Relaxed structures: P63/mmc MnBi(10-10) on Fm-3m Cs2GeF6(110)

2 cells of MnBi(10-10) on 1 of Cs2GeF6(110), with [0001] along [1-10]; the film is strained by +4.2% and +3.2% in the plane and −4.1% along its normal. The learned potential PET-MAD placed the film on the substrate, for up to three pairs of terminations. DFT then relaxed up to 6 Å on each side of the interface, with the rest of the substrate held and the rest of the film rigid, and the same atoms of each slab alone.

The interface (16 Bi, 12 Cs, 36 F, 6 Ge and 16 Mn atoms), relaxed in r2SCAN+rVV10:
86
Lattice="6.248 0 0 0 8.8361 0 0 0 48" pbc="T T F"
F 1.801 4.42 7.423
F 4.445 4.424 7.424
Cs 0.003 2.293 8.647
Ge 3.123 4.421 8.629
F 3.124 2.612 8.676
F 3.121 6.228 8.681
Cs 0.002 6.547 8.657
F 1.851 4.418 9.945
F 4.396 4.419 9.946
F 1.265 0 10.483
F 4.981 0.001 10.482
Ge 0.001 0.002 11.774
F 6.247 1.806 11.766
Cs 3.125 2.222 11.774
Cs 3.126 6.615 11.776
F 6.247 7.032 11.761
F 1.282 0 13.051
F 4.966 0 13.051
F 1.842 4.418 13.612
F 4.406 4.418 13.612
Cs 0 2.209 14.893
F 3.124 2.605 14.893
Ge 3.124 4.418 14.893
F 3.124 6.231 14.893
Cs 0 6.627 14.893
F 1.842 4.418 16.175
F 4.406 4.418 16.175
F 1.282 0 16.736
F 4.966 0 16.736
Ge 0 0 18.017
F 0 1.813 18.017
Cs 3.124 2.209 18.017
Cs 3.124 6.627 18.017
F 0 7.023 18.017
F 1.282 0 19.299
F 4.966 0 19.299
F 1.842 4.418 19.86
F 4.406 4.418 19.86
Cs 0.004 2.207 21.124
F 3.126 2.613 21.145
Ge 3.125 4.417 21.139
F 3.126 6.22 21.149
Cs 0.004 6.626 21.122
F 1.856 4.415 22.429
F 4.399 4.415 22.426
F 1.3 8.832 22.921
F 4.98 8.834 22.933
F 0.023 1.799 24.176
F 0.021 7.028 24.171
Ge 0.023 8.831 24.215
Cs 3.146 2.173 24.295
Cs 3.146 6.652 24.298
F 1.339 8.829 25.447
F 4.965 8.83 25.458
Bi 0.044 2.28 27.588
Bi 0.044 6.535 27.587
Mn 1.498 8.825 28.714
Mn 4.837 8.825 28.711
Mn 1.525 4.407 28.8
Mn 4.811 4.407 28.801
Bi 3.168 2.184 29.709
Bi 3.168 6.63 29.709
Bi 0.044 4.408 31.232
Bi 0.043 8.826 31.199
Mn 1.635 2.195 32.255
Mn 4.7 2.195 32.256
Mn 1.634 6.622 32.256
Mn 4.7 6.621 32.256
Bi 3.167 4.408 33.482
Bi 3.167 8.826 33.482
Bi 0.043 2.199 34.667
Bi 0.043 6.617 34.667
Mn 1.605 4.408 35.852
Mn 4.729 4.408 35.852
Mn 1.605 8.826 35.852
Mn 4.729 8.826 35.852
Bi 3.167 2.199 37.037
Bi 3.167 6.617 37.037
Bi 0.043 4.408 38.223
Bi 0.043 8.826 38.223
Mn 1.605 2.199 39.408
Mn 4.729 2.199 39.408
Mn 1.605 6.617 39.408
Mn 4.729 6.617 39.408
Bi 3.167 4.408 40.593
Bi 3.167 8.826 40.593

The strained slab of P63/mmc MnBi(10-10) alone (16 Bi and 16 Mn atoms), relaxed in r2SCAN+rVV10:
32
Lattice="6.248 0 0 0 8.8361 0 0 0 26.88" pbc="T T F"
Bi 0.044 2.199 6.93
Bi 0.044 6.617 6.93
Mn 1.506 4.408 8.137
Mn 4.83 4.408 8.138
Mn 1.506 8.826 8.137
Mn 4.83 8.826 8.138
Bi 3.168 2.199 9.087
Bi 3.168 6.617 9.087
Bi 0.044 4.407 10.596
Bi 0.044 8.825 10.596
Mn 1.637 2.198 11.626
Mn 4.699 2.198 11.626
Mn 1.637 6.616 11.626
Mn 4.699 6.616 11.626
Bi 3.168 4.407 12.847
Bi 3.168 8.825 12.847
Bi 0.044 2.198 14.033
Bi 0.044 6.616 14.033
Mn 1.606 4.407 15.218
Mn 4.73 4.407 15.218
Mn 1.606 8.825 15.218
Mn 4.73 8.825 15.218
Bi 3.168 2.198 16.403
Bi 3.168 6.616 16.403
Bi 0.044 4.407 17.588
Bi 0.044 8.825 17.588
Mn 1.606 2.198 18.774
Mn 4.73 2.198 18.774
Mn 1.606 6.616 18.774
Mn 4.73 6.616 18.774
Bi 3.168 4.407 19.959
Bi 3.168 8.825 19.959
